Relaxed structures from a DFT study of interstitial H in amorphous In-Zn oxide (In:Zn = 2:1)

They can include metastable forms and reference structures, such as a clean host or a free molecule. Learned potentials proposed many of the starting structures, and made any amorphous part.

A periodic cell (HIn48O96Zn24, charge +1), relaxed in r2SCAN:
169
Lattice="13.0123 0 0 0 13.0123 0 0 0 13.0123" pbc="T T T"
O 3.715 1.382 0.613
O 10.769 6.506 0.653
In 2.859 12.363 0.67
In 9.219 2.769 0.903
In 4.204 9.42 0.869
O 7.762 11.095 0.944
Zn 6.019 4.622 1.004
O 2.772 7.904 1.038
O 0.921 5.632 1.084
O 7.235 6.144 1.1
Zn 7.287 0.069 1.236
Zn 9.707 11.005 1.187
Zn 1.213 9.349 1.433
O 0.228 12.095 1.405
O 0.924 2.319 1.48
In 12.186 1.004 1.559
O 4.275 5.63 1.629
In 7.47 8.978 1.63
O 11.19 2.892 1.673
H 4.769 6.445 1.816
O 2.741 10.576 1.858
In 12.944 4.096 2.175
O 10.453 12.658 2.156
O 8.187 1.371 2.315
O 10.81 9.789 2.282
O 5.639 12.655 2.34
O 5.632 3.197 2.424
In 11.137 7.531 2.374
In 4.546 1.342 2.593
O 8.669 4.002 2.563
O 0.306 8.007 2.563
O 5.437 9.129 2.573
O 2.731 0.169 2.744
In 2.058 6.761 2.68
O 8.896 7.849 2.825
In 12.048 11.447 2.994
In 8.059 5.944 3.063
O 11.499 5.384 3.315
Zn 5.906 11.052 3.27
Zn 7.325 2.719 3.375
Zn 10.46 3.725 3.443
Zn 9.399 0.534 3.623
O 7.68 10.248 3.646
O 12.597 0.583 3.737
In 4.526 4.442 3.74
In 1.527 1.519 3.866
O 6.175 5.776 3.925
In 2.667 11.448 3.877
O 0.44 3.296 4.035
O 2.631 5.302 3.999
O 0.779 10.559 3.991
In 9.69 9.512 4.112
O 3.658 2.407 4.234
Zn 4.527 8.72 4.273
O 2.647 7.986 4.382
O 11.216 8.053 4.466
O 10.134 2.219 4.618
In 0.413 8.423 4.643
O 4.417 10.683 4.688
O 11.176 11.03 4.861
O 8.857 5.64 5.035
O 7.013 2.613 5.243
Zn 0.961 4.65 5.187
O 8.55 12.607 5.162
Zn 11.838 1.547 5.378
O 1.796 12.952 5.411
In 11.003 6.219 5.487
Zn 7.465 10.861 5.467
O 0.163 6.49 5.63
O 5.129 7.602 5.821
In 0.08 11.537 5.807
O 5.458 0.175 5.904
In 3.32 6.429 5.873
In 4.871 2.298 6.011
In 8.959 3.649 5.995
O 4.739 4.615 5.976
In 6.63 5.91 5.97
O 9.044 9.82 6.069
O 10.926 4.359 6.392
O 0.494 9.434 6.416
In 7.424 0.795 6.542
Zn 4.822 11.522 6.517
In 9.998 11.774 6.548
O 0.185 2.296 6.677
O 2.014 4.998 6.731
O 11.741 12.965 6.764
O 6.568 10.511 7.143
In 1.511 0.76 7.412
O 8.836 2.16 7.4
O 7.601 4.697 7.367
O 10.829 7.416 7.434
Zn 0.888 6.53 7.517
O 7.427 7.433 7.482
O 3.22 2.023 7.551
O 2.67 7.547 7.617
In 5.572 8.692 7.58
Zn 12.044 8.969 7.589
In 9.158 8.62 7.704
O 1.033 11.596 7.72
O 5.934 1.968 7.808
O 4.024 10.256 7.769
In 12.055 3.538 7.867
Zn 2.98 3.888 7.87
In 2.011 9.625 7.898
O 10.98 10.491 8.01
O 8.545 12.54 7.957
Zn 7.226 3.146 8.544
O 13.008 5.204 8.711
O 0.251 8.058 8.842
In 12.165 12.011 8.82
Zn 9.499 1.303 8.957
In 4.553 1.064 9.077
In 7.766 5.993 9.09
In 7.443 11.163 9.098
O 5.236 7.463 9.182
O 0.44 0.738 9.256
O 3.123 12.562 9.281
O 3.056 4.942 9.47
O 9.779 5.589 9.49
In 11.535 6.687 9.483
O 8.655 9.435 9.505
O 11.011 2.891 9.562
In 3.227 7.149 9.686
O 5.848 12.52 9.681
O 10.737 0.162 9.928
O 6.52 4.477 9.919
O 2.601 9.307 9.979
In 4.136 10.892 10.005
O 7.98 2.046 10.06
O 5.969 9.946 10.37
Zn 1.617 12.621 10.393
O 0.19 11.127 10.468
In 1.107 4.793 10.556
In 12.225 1.626 10.695
O 4.217 2.24 10.724
Zn 10.415 4.304 10.8
O 11.429 8.293 10.841
In 0.546 8.894 10.822
Zn 7.152 0.569 10.896
In 4.627 4.337 10.895
O 7.8 6.918 10.98
In 6.035 7.917 11.127
O 8.151 11.741 11.062
O 0.706 2.891 11.236
O 12.106 5.335 11.21
O 1.596 6.842 11.172
Zn 7.598 3.492 11.337
In 9.722 9.369 11.308
O 4.458 6.513 11.539
In 9.83 12.824 11.805
O 1.599 0.13 12.229
O 2.821 4.244 12.186
In 6.412 11.072 12.232
O 9.135 4.278 12.3
Zn 5.149 1.731 12.375
O 10.623 10.975 12.404
O 4.127 11.054 12.406
O 11.758 0.601 12.471
O 5.987 3.521 12.473
In 12.728 11.558 12.487
O 6.217 0.158 12.56
O 8.711 1.283 12.627
In 2.054 2.307 12.69
O 0.517 9.627 12.745
In 8.834 6.437 12.763
Zn 12.421 6.113 12.879
In 2.839 6.185 12.86
O 8.829 8.571 12.996
O 6.028 9.001 12.955

A periodic cell (HIn48O96Zn24, charge +1), relaxed in HSE06:
169
Lattice="13.0123 0 0 0 13.0123 0 0 0 13.0123" pbc="T T T"
O 3.709 1.399 0.605
In 2.917 12.369 0.641
O 10.758 6.536 0.658
In 9.213 2.764 0.909
In 4.206 9.415 0.874
O 7.746 11.082 0.949
Zn 5.989 4.633 1.013
O 2.776 7.897 1.033
O 0.917 5.626 1.102
O 7.231 6.144 1.13
Zn 7.285 0.087 1.213
Zn 9.703 11.02 1.188
O 0.884 2.318 1.448
Zn 1.212 9.348 1.413
O 0.16 12.08 1.408
In 12.162 0.994 1.543
O 4.259 5.636 1.62
In 7.467 8.974 1.619
O 11.177 2.884 1.672
H 4.74 6.455 1.798
O 2.738 10.592 1.832
In 12.934 4.082 2.172
O 10.436 12.662 2.169
O 8.168 1.385 2.322
O 10.785 9.791 2.3
O 5.625 12.676 2.327
O 5.606 3.206 2.442
In 11.129 7.535 2.38
O 8.653 4.015 2.547
In 4.535 1.354 2.58
O 0.306 8.014 2.568
O 5.437 9.137 2.567
O 2.723 0.18 2.727
In 2.051 6.764 2.672
O 8.868 7.848 2.829
In 12.018 11.458 3.012
In 8.039 5.945 3.089
O 11.517 5.373 3.307
Zn 5.913 11.066 3.253
Zn 7.313 2.74 3.379
Zn 10.435 3.743 3.429
Zn 9.382 0.553 3.628
O 12.578 0.604 3.719
O 7.673 10.254 3.669
In 1.506 1.5 3.849
In 4.518 4.416 3.792
In 2.647 11.456 3.842
O 0.514 3.309 4.005
O 2.667 5.337 4.003
O 6.18 5.711 3.986
O 0.773 10.576 3.996
In 9.676 9.505 4.116
O 3.684 2.385 4.249
Zn 4.512 8.739 4.271
O 2.633 7.996 4.369
O 11.202 8.041 4.455
O 10.123 2.247 4.628
In 0.401 8.433 4.64
O 4.388 10.701 4.663
O 11.185 11.012 4.873
O 8.883 5.615 5.024
Zn 0.973 4.667 5.178
O 8.581 12.606 5.184
O 7.008 2.599 5.252
Zn 11.82 1.539 5.38
O 1.772 12.974 5.397
In 11.001 6.218 5.487
Zn 7.494 10.867 5.493
O 0.152 6.504 5.622
O 5.115 7.593 5.824
In 0.089 11.529 5.815
O 5.511 0.134 5.91
In 3.29 6.468 5.864
In 4.889 2.218 6.004
In 8.966 3.649 6.008
In 6.588 5.87 6.018
O 4.702 4.595 6.053
O 9.067 9.802 6.082
O 10.916 4.382 6.422
O 0.5 9.432 6.415
Zn 4.836 11.487 6.501
In 7.452 0.785 6.555
In 10.018 11.761 6.56
O 0.148 2.318 6.684
O 2.013 5.026 6.724
O 11.757 12.958 6.748
O 6.58 10.465 7.157
In 1.484 0.804 7.382
O 8.835 2.158 7.404
O 7.614 4.691 7.376
O 10.816 7.424 7.441
O 3.227 2.01 7.535
Zn 0.881 6.534 7.517
O 7.407 7.399 7.513
O 2.66 7.561 7.619
In 5.562 8.674 7.578
Zn 12.035 8.971 7.587
In 9.129 8.589 7.701
O 1.058 11.61 7.706
O 5.933 1.938 7.806
Zn 3.116 3.94 7.778
O 4.026 10.241 7.763
In 12.052 3.566 7.878
In 2.014 9.634 7.895
O 8.553 12.517 7.95
O 11.02 10.52 8.009
Zn 7.207 3.128 8.549
O 13.007 5.214 8.723
O 0.24 8.062 8.848
In 12.191 12.023 8.815
Zn 9.509 1.331 8.971
In 4.546 1.045 9.071
In 7.788 5.97 9.113
In 7.46 11.148 9.099
O 0.457 0.736 9.244
O 5.205 7.51 9.204
O 3.156 12.535 9.343
O 3.077 4.94 9.447
O 9.794 5.615 9.52
In 11.55 6.696 9.497
O 8.692 9.435 9.5
O 11.035 2.901 9.573
O 5.865 12.506 9.636
In 3.217 7.144 9.682
O 10.755 0.173 9.915
O 6.518 4.474 9.909
O 2.594 9.315 9.966
In 4.162 10.864 9.988
O 7.986 2.047 10.08
O 5.984 9.947 10.393
Zn 1.62 12.618 10.401
In 1.13 4.785 10.542
O 0.183 11.139 10.474
In 12.244 1.622 10.681
O 4.269 2.248 10.692
Zn 10.439 4.321 10.82
O 11.44 8.296 10.846
In 0.55 8.908 10.809
Zn 7.141 0.544 10.858
In 4.623 4.338 10.882
O 7.768 6.886 10.999
In 6.027 7.911 11.138
O 8.154 11.744 11.058
O 0.729 2.88 11.204
O 12.137 5.338 11.219
O 1.613 6.835 11.159
Zn 7.587 3.501 11.343
In 9.738 9.36 11.315
O 4.456 6.503 11.536
In 9.838 12.828 11.776
O 1.614 0.122 12.248
O 2.81 4.24 12.173
In 6.421 11.071 12.237
O 9.133 4.277 12.31
O 11.766 0.599 12.448
Zn 5.147 1.746 12.368
O 4.156 11.044 12.425
O 10.61 10.983 12.398
O 6.212 0.16 12.535
O 5.976 3.542 12.473
In 12.719 11.552 12.489
O 8.738 1.25 12.666
In 2.031 2.307 12.696
O 0.511 9.627 12.726
In 8.812 6.433 12.785
Zn 12.411 6.121 12.891
In 2.842 6.178 12.85
O 8.813 8.563 12.976
O 6.019 8.99 12.959

A periodic cell (HIn48O96Zn24, charge -1), relaxed in r2SCAN:
169
Lattice="13.0123 0 0 0 13.0123 0 0 0 13.0123" pbc="T T T"
O 10.834 6.538 0.628
O 3.847 1.522 0.696
In 3.307 12.441 0.715
In 4.256 9.359 0.838
In 9.189 2.792 0.912
O 2.759 7.942 0.886
Zn 5.856 4.856 1.002
O 0.953 5.582 1.042
O 7.761 11.092 0.954
O 7.279 6.267 1.086
Zn 7.278 0.112 1.179
Zn 9.708 11.02 1.174
Zn 1.29 9.357 1.407
O 0.171 12.139 1.419
In 12.146 1.017 1.554
O 0.929 2.306 1.555
O 11.201 2.916 1.632
In 7.494 8.868 1.575
O 4.053 5.575 1.674
O 2.822 10.595 1.808
O 5.468 12.544 2.1
In 12.966 4.129 2.197
O 10.411 12.684 2.175
O 8.114 1.412 2.331
In 11.23 7.563 2.347
O 10.843 9.817 2.259
O 5.693 3.305 2.413
O 8.733 4.048 2.53
O 0.423 7.961 2.533
O 5.5 9.131 2.538
In 2.287 6.765 2.6
O 2.856 0.191 2.769
In 4.736 1.381 2.806
O 8.975 7.871 2.798
In 12.046 11.47 2.997
In 8.119 5.967 3.055
Zn 5.996 11.046 3.12
O 11.52 5.416 3.302
Zn 10.493 3.731 3.415
Zn 7.298 2.781 3.479
Zn 9.346 0.566 3.628
In 4.5 4.563 3.597
O 7.707 10.248 3.65
O 12.621 0.581 3.72
In 1.54 1.541 3.757
In 2.696 11.444 3.83
O 6.228 5.891 3.884
O 0.805 10.553 3.955
O 0.349 3.286 4.069
O 2.579 5.352 4.061
In 9.728 9.516 4.088
O 3.46 2.534 4.155
O 2.758 8.015 4.344
Zn 4.636 8.716 4.258
O 11.316 8.113 4.431
O 6.097 1.55 4.623
O 10.204 2.214 4.593
In 0.536 8.397 4.594
O 4.488 10.713 4.649
H 7.571 3.537 4.939
O 11.178 11.07 4.857
O 8.969 5.811 5.033
Zn 0.992 4.649 5.162
O 8.471 12.619 5.169
Zn 11.917 1.573 5.342
O 1.789 12.926 5.396
In 11.061 6.28 5.453
Zn 7.462 10.79 5.469
O 0.205 6.503 5.644
O 4.801 4.646 5.834
O 5.177 7.606 5.837
In 0.104 11.515 5.794
In 4.627 2.364 5.943
In 6.705 5.924 5.914
In 3.377 6.403 5.871
In 9.094 3.72 5.987
O 9.092 9.836 6.052
O 11.014 4.405 6.393
O 0.554 9.412 6.378
In 7.194 0.765 6.466
Zn 4.745 11.325 6.525
In 9.991 11.829 6.53
O 0.214 2.271 6.706
O 2.049 4.96 6.723
O 5.126 0.097 6.758
O 11.77 12.96 6.773
O 6.582 10.437 7.138
O 8.715 2.119 7.255
O 7.704 4.761 7.338
In 1.52 0.698 7.406
O 10.89 7.433 7.434
Zn 0.94 6.506 7.509
O 7.488 7.462 7.492
Zn 12.09 8.985 7.545
O 3.147 2.034 7.552
O 5.913 2.268 7.607
O 2.704 7.489 7.637
In 5.613 8.625 7.629
In 9.219 8.644 7.69
O 1.043 11.55 7.728
O 4.021 10.108 7.841
In 12.131 3.558 7.862
In 1.998 9.558 7.949
O 8.498 12.551 7.918
Zn 2.864 3.844 7.959
O 11.011 10.501 7.981
Zn 7.271 3.194 8.501
O 0.07 5.208 8.736
In 4.68 0.958 8.809
Zn 9.428 1.242 8.828
O 0.312 8.113 8.838
In 12.207 11.994 8.839
In 7.839 6.022 9.072
In 7.46 11.137 9.076
O 5.269 7.362 9.195
O 0.489 0.72 9.287
O 3.161 12.545 9.301
O 11.023 2.908 9.507
O 3.067 4.925 9.488
O 9.846 5.6 9.463
In 11.599 6.694 9.477
O 8.722 9.453 9.493
In 3.249 7.116 9.727
O 5.901 12.477 9.678
O 10.726 0.18 9.865
O 6.611 4.51 9.894
O 8.009 2.051 10.019
O 2.633 9.263 10.046
In 4.168 10.875 10.014
O 6.006 9.89 10.325
O 4.556 2.183 10.532
O 0.254 11.151 10.503
Zn 1.706 12.696 10.477
In 12.213 1.637 10.65
In 1.143 4.744 10.626
Zn 7.112 0.596 10.841
In 4.692 4.285 10.818
Zn 10.442 4.305 10.778
O 11.474 8.302 10.817
In 0.593 8.885 10.866
O 7.878 6.942 10.964
O 8.185 11.739 11.044
In 6.072 7.868 11.12
O 12.127 5.327 11.202
O 1.628 6.793 11.206
O 0.692 2.846 11.32
Zn 7.612 3.507 11.325
In 9.779 9.395 11.296
O 4.511 6.447 11.54
In 9.849 12.846 11.765
O 2.857 4.137 12.101
In 6.477 11.062 12.206
O 1.809 0.097 12.339
O 9.168 4.282 12.276
O 11.794 0.604 12.432
Zn 5.198 1.833 12.371
O 4.253 11.018 12.367
O 10.65 11.01 12.394
O 6.218 0.182 12.513
O 6.018 3.647 12.489
In 12.791 11.572 12.513
O 8.731 1.274 12.652
In 2.07 2.26 12.794
In 8.898 6.441 12.75
O 0.425 9.592 12.786
In 2.934 6.061 12.898
Zn 12.488 6.107 12.87
O 6.082 8.975 12.915
O 8.9 8.586 12.973

A periodic cell (HIn48O96Zn24, charge -1), relaxed in HSE06:
169
Lattice="13.0123 0 0 0 13.0123 0 0 0 13.0123" pbc="T T T"
O 10.821 6.568 0.634
O 3.832 1.504 0.689
In 3.278 12.439 0.702
In 9.201 2.796 0.906
O 2.777 7.934 0.899
In 4.259 9.367 0.851
Zn 5.85 4.855 1
O 7.752 11.068 0.962
O 0.946 5.576 1.06
O 7.282 6.271 1.095
Zn 7.277 0.119 1.186
Zn 9.708 11.029 1.181
Zn 1.292 9.336 1.387
O 0.138 12.127 1.41
In 12.141 1.01 1.54
O 0.917 2.3 1.535
O 11.204 2.909 1.626
In 7.491 8.855 1.553
O 4.043 5.571 1.677
O 2.816 10.599 1.8
O 5.501 12.571 2.133
In 12.966 4.114 2.197
O 10.415 12.684 2.182
O 8.133 1.424 2.323
O 10.837 9.819 2.274
O 5.672 3.298 2.418
In 11.224 7.563 2.358
O 8.729 4.065 2.503
O 0.426 7.96 2.543
O 5.508 9.138 2.538
In 2.282 6.756 2.599
O 2.855 0.181 2.763
In 4.73 1.377 2.809
O 8.957 7.878 2.792
In 12.039 11.479 3.006
In 8.116 5.972 3.061
Zn 6.015 11.042 3.118
O 11.534 5.409 3.296
Zn 10.476 3.745 3.398
Zn 7.292 2.783 3.463
Zn 9.351 0.58 3.634
In 4.498 4.556 3.6
O 12.619 0.598 3.694
In 1.539 1.531 3.736
O 7.714 10.252 3.682
In 2.685 11.443 3.816
O 6.238 5.86 3.896
O 0.803 10.561 3.964
O 0.388 3.286 4.053
O 2.598 5.36 4.061
In 9.724 9.515 4.088
O 3.462 2.511 4.156
O 2.75 8.001 4.342
Zn 4.621 8.723 4.259
O 11.306 8.103 4.424
O 6.099 1.561 4.633
O 10.203 2.24 4.598
In 0.533 8.396 4.596
O 4.459 10.714 4.646
H 7.577 3.556 4.939
O 11.186 11.067 4.859
O 8.981 5.806 5.021
Zn 1.004 4.655 5.155
O 8.49 12.627 5.19
Zn 11.918 1.577 5.329
O 1.759 12.943 5.384
In 11.057 6.279 5.453
Zn 7.497 10.795 5.502
O 0.194 6.506 5.64
O 4.791 4.635 5.829
O 5.173 7.585 5.84
In 0.109 11.502 5.801
In 4.625 2.348 5.939
In 6.688 5.888 5.917
In 3.374 6.399 5.871
In 9.088 3.714 5.992
O 9.124 9.825 6.064
O 10.986 4.428 6.42
O 0.563 9.407 6.377
In 7.194 0.766 6.463
Zn 4.754 11.308 6.525
In 10.012 11.827 6.535
O 0.176 2.309 6.721
O 2.056 4.965 6.722
O 5.154 0.078 6.757
O 11.791 12.961 6.751
O 8.695 2.115 7.25
O 6.596 10.403 7.157
O 7.702 4.759 7.337
In 1.469 0.733 7.368
O 10.88 7.448 7.443
O 3.133 2.013 7.539
Zn 0.939 6.505 7.505
O 7.477 7.44 7.519
Zn 12.085 8.993 7.547
O 5.886 2.256 7.606
O 2.7 7.483 7.639
In 5.608 8.608 7.62
In 9.194 8.624 7.689
O 1.06 11.558 7.718
O 4.023 10.091 7.836
In 12.106 3.592 7.878
In 2.003 9.555 7.945
O 8.509 12.533 7.913
Zn 2.868 3.836 7.954
O 11.046 10.535 7.972
Zn 7.242 3.184 8.499
O 0.065 5.223 8.746
In 4.674 0.936 8.803
Zn 9.401 1.225 8.828
O 0.313 8.127 8.842
In 12.225 12.006 8.834
In 7.85 6.001 9.082
In 7.473 11.135 9.084
O 5.237 7.413 9.216
O 0.499 0.719 9.273
O 3.2 12.514 9.356
O 11.054 2.925 9.532
O 3.062 4.914 9.494
O 9.855 5.628 9.483
In 11.607 6.708 9.485
O 8.756 9.468 9.486
In 3.24 7.109 9.729
O 5.924 12.477 9.652
O 10.739 0.193 9.856
O 6.6 4.511 9.886
O 8.005 2.054 10.019
O 2.628 9.265 10.036
In 4.188 10.846 10.012
O 6.02 9.902 10.358
O 4.576 2.181 10.514
O 0.242 11.163 10.505
Zn 1.706 12.683 10.469
In 12.232 1.633 10.641
In 1.145 4.751 10.634
Zn 7.11 0.585 10.828
In 4.686 4.275 10.818
Zn 10.46 4.324 10.791
O 11.484 8.317 10.81
In 0.597 8.902 10.851
O 7.847 6.916 10.968
O 8.188 11.748 11.049
In 6.064 7.865 11.128
O 12.146 5.347 11.213
O 1.646 6.791 11.206
O 0.706 2.847 11.3
Zn 7.604 3.512 11.324
In 9.792 9.395 11.296
O 4.509 6.436 11.537
In 9.856 12.856 11.745
O 2.853 4.137 12.109
In 6.482 11.068 12.217
O 1.804 0.106 12.335
O 9.163 4.292 12.277
O 11.801 0.603 12.415
Zn 5.184 1.824 12.366
O 4.267 11.021 12.398
O 10.635 11.019 12.389
O 6.235 0.185 12.513
O 6.005 3.647 12.482
In 12.77 11.566 12.509
O 8.767 1.284 12.648
In 2.062 2.26 12.79
In 8.883 6.44 12.753
O 0.439 9.601 12.764
In 2.945 6.059 12.898
Zn 12.477 6.118 12.89
O 8.882 8.578 12.941
O 6.067 8.965 12.918

A periodic cell (HIn48O96Zn24, charge +1), relaxed in r2SCAN:
169
Lattice="13.0123 0 0 0 13.0123 0 0 0 13.0123" pbc="T T T"
O 6.058 9.079 0.04
O 3.72 1.415 0.562
O 10.743 6.532 0.678
In 2.91 12.38 0.653
In 4.178 9.376 0.828
In 9.248 2.822 0.881
O 2.691 7.957 0.946
O 7.816 11.176 0.939
Zn 5.799 4.853 0.95
O 0.899 5.622 1.069
O 7.205 6.213 1.084
Zn 7.335 0.162 1.18
Zn 9.757 11.071 1.172
Zn 1.21 9.337 1.436
O 0.265 12.129 1.412
O 0.96 2.329 1.531
In 12.209 1.033 1.555
O 11.221 2.931 1.663
O 4.049 5.629 1.699
In 7.527 9.097 1.674
O 2.806 10.579 1.841
O 10.509 12.7 2.124
In 12.979 4.125 2.216
O 8.239 1.436 2.302
O 10.811 9.827 2.28
O 5.676 12.796 2.298
O 5.636 3.285 2.37
H 5.356 7.529 2.379
In 11.179 7.54 2.395
In 4.543 1.463 2.53
O 8.704 4.064 2.542
O 0.352 7.974 2.575
O 5.352 8.49 2.561
O 2.781 0.199 2.727
In 2.203 6.757 2.651
O 8.905 7.902 2.835
In 8.057 5.991 3.024
In 12.083 11.468 2.996
Zn 7.315 2.803 3.296
O 11.527 5.423 3.339
Zn 10.475 3.782 3.427
Zn 9.495 0.618 3.576
In 4.474 4.58 3.585
O 12.617 0.597 3.741
O 7.527 10.247 3.652
Zn 6.046 11.624 3.69
In 1.551 1.533 3.849
In 2.681 11.459 3.832
O 6.182 5.839 3.888
O 0.818 10.552 3.967
O 0.424 3.286 4.075
O 2.562 5.31 4.08
In 9.689 9.551 4.098
O 3.698 2.445 4.243
O 2.661 7.976 4.406
Zn 4.529 8.716 4.356
O 11.228 8.082 4.469
O 10.172 2.29 4.619
In 0.456 8.395 4.641
O 4.417 10.638 4.595
O 11.249 11 4.861
O 8.847 5.672 5.023
O 8.775 12.624 5.082
O 6.984 2.57 5.167
Zn 0.94 4.659 5.225
Zn 11.883 1.591 5.368
O 1.837 12.966 5.398
In 11.003 6.262 5.505
Zn 7.487 10.883 5.577
O 6.046 12.483 5.585
O 0.154 6.499 5.687
In 0.141 11.517 5.798
O 4.774 4.721 5.913
In 6.673 5.955 5.924
In 3.309 6.42 5.908
O 5.134 7.595 5.876
In 4.909 2.614 5.987
In 8.978 3.679 5.981
O 9.072 9.834 6.048
In 7.543 0.77 6.387
O 10.917 4.408 6.415
O 0.526 9.424 6.41
Zn 4.914 11.284 6.515
In 10.086 11.78 6.528
O 0.197 2.349 6.707
O 2.012 4.983 6.775
O 11.831 12.978 6.753
O 7.537 4.627 7.31
O 6.676 10.296 7.301
In 1.497 0.775 7.386
O 8.834 2.158 7.361
O 10.813 7.449 7.448
O 3.242 2.035 7.528
O 7.454 7.363 7.503
O 5.937 1.748 7.584
Zn 0.901 6.539 7.558
Zn 12.052 8.972 7.565
O 2.694 7.537 7.665
In 5.579 8.583 7.68
In 9.119 8.638 7.702
O 1.074 11.591 7.718
O 4.041 10.2 7.794
In 12.038 3.578 7.884
In 2.006 9.606 7.935
O 8.573 12.515 7.902
Zn 2.84 3.836 7.974
O 11.011 10.504 8.007
Zn 7.167 3.039 8.462
O 13.004 5.226 8.746
In 12.204 12.009 8.819
Zn 9.48 1.27 8.919
O 0.264 8.096 8.854
In 4.565 1.021 9.019
In 7.755 5.918 9.077
In 7.491 11.147 9.111
O 0.472 0.748 9.254
O 5.254 7.388 9.278
O 3.147 12.533 9.285
O 9.78 5.574 9.448
O 10.984 2.888 9.55
O 3.03 4.955 9.496
In 11.52 6.707 9.488
O 8.705 9.424 9.537
O 5.86 12.484 9.641
O 6.497 4.392 9.835
In 3.227 7.151 9.752
O 10.745 0.161 9.905
O 7.948 2.03 10.012
O 2.624 9.306 10.014
In 4.169 10.876 10.031
O 5.992 9.918 10.439
Zn 1.643 12.626 10.391
O 0.217 11.136 10.471
O 4.327 2.247 10.629
In 1.085 4.815 10.61
In 12.216 1.63 10.665
Zn 10.401 4.31 10.787
Zn 7.124 0.564 10.859
In 4.626 4.352 10.863
O 11.457 8.279 10.879
In 0.563 8.891 10.86
O 7.772 6.832 10.985
O 8.157 11.774 11.059
O 12.071 5.351 11.223
O 1.607 6.844 11.21
In 6.07 7.909 11.214
O 0.662 2.902 11.258
Zn 7.567 3.487 11.318
In 9.772 9.385 11.329
O 4.484 6.504 11.613
In 9.836 12.857 11.791
O 2.803 4.208 12.132
O 1.614 0.138 12.229
O 9.113 4.287 12.274
In 6.432 11.107 12.254
Zn 5.167 1.806 12.351
O 10.648 11.013 12.39
O 4.144 11.06 12.394
O 6.205 0.199 12.534
O 11.769 0.627 12.462
O 5.958 3.622 12.473
In 12.756 11.602 12.488
O 8.711 1.313 12.622
In 2.016 2.315 12.707
In 8.821 6.453 12.772
O 0.492 9.665 12.765
In 2.865 6.115 12.928
Zn 12.394 6.105 12.905
O 8.79 8.598 12.965
